Relaxed structures: Pna21 CdP2(100) on C2221 Y3TaO7(010)

2 cells of CdP2(100) on 1 of Y3TaO7(010), with [011] along [001]; the film is strained by +1.7% and −2.6% in the plane and +0.7% along its normal. The learned potential PET-MAD placed the film on the substrate, for up to three pairs of terminations. DFT then relaxed up to 6 Å on each side of the interface, with the rest of the substrate held and the rest of the film rigid, and the same atoms of each slab alone.

The interface (16 Cd, 56 O, 32 P, 8 Ta and 24 Y atoms), relaxed in r2SCAN+rVV10:
136
Lattice="7.4245 0 0 0 7.4513 0 0 0 56" pbc="T T F"
O 1.857 7.445 7.086
Y 1.898 1.614 8.365
Y 1.816 5.825 8.368
O 1.857 3.72 9.113
O 3.884 1.573 9.413
O 7.311 1.581 9.373
O 3.827 5.861 9.378
O 7.254 5.867 9.421
O 1.857 7.448 9.989
Ta 3.769 0.025 10.552
Y 0.109 3.518 10.635
Y 3.6 3.925 10.64
Ta 7.372 7.423 10.552
O 5.569 7.449 11.321
O 5.569 3.727 11.73
O 0.178 1.525 11.926
O 3.531 5.932 11.931
O 3.42 1.295 12.013
O 1.853 3.727 11.993
O 0.297 6.171 12.022
Y 5.521 1.727 13.028
Y 5.618 5.725 13.027
Y 1.804 1.944 13.394
Y 1.91 5.505 13.398
O 5.568 0 14.395
O 1.856 0 14.496
O 7.117 2.353 14.512
O 4.02 5.098 14.512
O 3.9 2.202 14.559
O 7.236 5.249 14.559
O 1.856 3.726 15.143
Y 3.712 0.195 15.847
Ta 0 3.718 15.847
Ta 3.712 3.733 15.847
Y 0 7.256 15.847
O 5.568 3.726 16.552
O 3.524 2.202 17.135
O 0.188 5.249 17.135
O 5.568 0 17.199
O 0.308 2.353 17.183
O 3.405 5.098 17.183
O 1.856 0 17.3
Y 5.622 1.991 18.28
Y 5.515 5.46 18.28
Y 1.91 1.735 18.648
Y 1.802 5.716 18.648
O 5.568 3.726 19.628
O 4.02 1.372 19.746
O 1.856 3.726 19.73
O 7.117 6.079 19.746
O 7.236 1.524 19.793
O 3.9 5.928 19.793
O 1.856 0 20.376
Ta 3.712 0.008 21.081
Y 0 3.531 21.081
Y 3.712 3.921 21.081
Ta 0 7.444 21.081
O 5.568 0 21.785
O 3.405 1.372 22.416
O 0.188 1.524 22.369
O 5.568 3.726 22.432
O 3.524 5.928 22.369
O 0.308 6.079 22.416
O 1.856 3.726 22.533
Y 5.52 1.778 23.485
Y 5.62 5.667 23.522
Y 1.797 2.005 23.899
Y 1.906 5.442 23.902
O 5.625 0.017 24.847
O 7.112 2.521 24.849
O 3.9 2.213 24.968
O 3.996 5.126 25.021
O 7.247 5.24 25.014
O 1.843 7.444 25.14
O 1.863 3.714 25.643
Y 3.846 0.186 26.146
Y 7.32 7.158 26.268
Ta 0.035 3.674 26.37
Ta 3.665 3.729 26.419
O 5.57 3.696 26.952
O 0.15 2.05 27.428
O 3.619 2.061 27.51
O 0.09 5.267 27.597
O 5.526 7.334 27.631
O 3.496 5.12 27.696
Y 5.615 1.932 28.47
Y 5.499 5.353 28.669
O 5.573 3.572 29.8
P 5.277 7.271 31.227
P 1.523 3.273 31.398
Cd 1.474 5.796 31.398
Cd 5.224 2.493 31.623
P 3.484 6.895 32.534
P 6.977 6.973 32.544
P 3.202 3.264 32.791
P 7.299 3.094 32.879
P 3.749 5.151 33.824
P 0.091 1.201 33.892
Cd 2.636 1.241 34.239
Cd 6.315 5.098 34.222
Cd 6.347 1.326 36.12
Cd 2.635 5.052 36.12
P 3.779 1.331 36.488
P 0.067 5.057 36.488
P 3.423 3.117 37.644
P 7.135 6.843 37.644
P 6.99 3.272 37.69
P 3.278 6.997 37.69
P 5.207 3.607 38.852
P 1.494 7.333 38.852
Cd 1.495 2.463 39.217
Cd 5.207 6.189 39.217
Cd 5.204 2.458 41.115
Cd 1.492 6.183 41.115
P 1.492 3.606 41.48
P 5.204 7.331 41.48
P 3.276 3.272 42.64
P 6.988 6.997 42.64
P 7.133 3.112 42.688
P 3.42 6.838 42.688
P 0.071 1.328 43.845
P 3.783 5.054 43.845
Cd 2.639 1.321 44.208
Cd 6.351 5.047 44.208
Cd 6.329 1.338 46.08
Cd 2.617 5.063 46.08
P 3.782 1.336 46.453
P 0.07 5.061 46.453
P 3.498 3.156 47.602
P 7.211 6.882 47.602
P 6.906 3.296 47.654
P 3.194 7.022 47.654
Cd 1.443 2.216 48.742
Cd 5.155 5.942 48.742
P 5.209 3.414 48.998
P 1.497 7.139 48.998

The strained slab of Pna21 CdP2(100) alone (16 Cd and 32 P atoms), relaxed in r2SCAN+rVV10:
48
Lattice="7.4245 0 0 0 7.4513 0 0 0 30.72" pbc="T T F"
P 1.516 3.288 6.494
P 5.228 7.014 6.496
Cd 1.448 5.816 6.75
Cd 5.16 2.09 6.75
P 7.212 3.062 7.884
P 3.211 3.19 7.855
P 3.499 6.788 7.884
P 6.924 6.915 7.855
P 0.043 1.248 9.059
P 3.755 4.973 9.059
Cd 2.603 1.242 9.427
Cd 6.316 4.967 9.427
Cd 6.334 1.227 11.315
Cd 2.622 4.953 11.315
P 3.765 1.232 11.682
P 0.053 4.958 11.682
P 3.409 3.018 12.838
P 7.121 6.744 12.838
P 6.976 3.173 12.884
P 3.264 6.898 12.884
P 5.193 3.508 14.047
P 1.481 7.234 14.047
Cd 1.481 2.364 14.411
Cd 5.194 6.09 14.411
Cd 5.191 2.358 16.309
Cd 1.478 6.084 16.309
P 1.478 3.507 16.674
P 5.19 7.232 16.674
P 3.263 3.173 17.834
P 6.975 6.898 17.834
P 7.119 3.013 17.883
P 3.407 6.739 17.883
P 0.057 1.229 19.039
P 3.769 4.955 19.039
Cd 2.625 1.222 19.403
Cd 6.338 4.948 19.403
Cd 6.316 1.239 21.274
Cd 2.603 4.964 21.274
P 3.769 1.237 21.647
P 0.056 4.962 21.647
P 3.485 3.057 22.796
P 6.893 3.198 22.848
P 7.197 6.783 22.796
P 3.181 6.923 22.848
Cd 1.429 2.117 23.936
Cd 5.142 5.843 23.936
P 5.195 3.315 24.193
P 1.483 7.04 24.193
